Relaxed crystal structures

GaAlSb2 (P-4m2), relaxed in r2SCAN+rVV10:
{"group": "P-4m2", "cell": {"a": 4.342, "c": 12.226}, "sites": [["Ga", "2g", 0, 0.5, 0.1238], ["Al", "2g", 0, 0.5, 0.6261], ["Sb", "1a", 0, 0, 0], ["Sb", "1d", 0, 0, 0.5], ["Sb", "2f", 0.5, 0.5, 0.2482]]}

Ga6Al7Sb13 (R3), relaxed in r2SCAN+rVV10:
{"group": "R3", "cell": {"a": 15.64, "c": 10.624}, "sites": [["Al", "3a", 0, 0, 0], ["Al", "9b", 0.077, 0.3074, -0.0015], ["Al", "9b", 0.5386, 0.1531, -0.0017], ["Ga", "9b", 0.154, 0.6161, -0.0012], ["Ga", "9b", 0.3081, 0.2317, -0.0018], ["Sb", "3a", 0, 0, 0.2507], ["Sb", "9b", 0.0769, 0.3065, 0.2489], ["Sb", "9b", 0.5391, 0.1534, 0.2489], ["Sb", "9b", 0.1532, 0.6148, 0.2481], ["Sb", "9b", 0.3076, 0.2312, 0.2476]]}
